Relaxed crystal structures

NaRh2Ge (Fm-3m), relaxed in PBEsol:
{"group": "Fm-3m", "cell": {"a": 6.055}, "sites": [["Na", "4a", 0, 0, 0], ["Rh", "8c", 0.25, 0.25, 0.25], ["Ge", "4b", 0.5, 0.5, 0.5]]}

MgIr2Ge (Fm-3m), relaxed in r2SCAN:
{"group": "Fm-3m", "cell": {"a": 6.087}, "sites": [["Mg", "4a", 0, 0, 0], ["Ir", "8c", 0.25, 0.25, 0.25], ["Ge", "4b", 0.5, 0.5, 0.5]]}
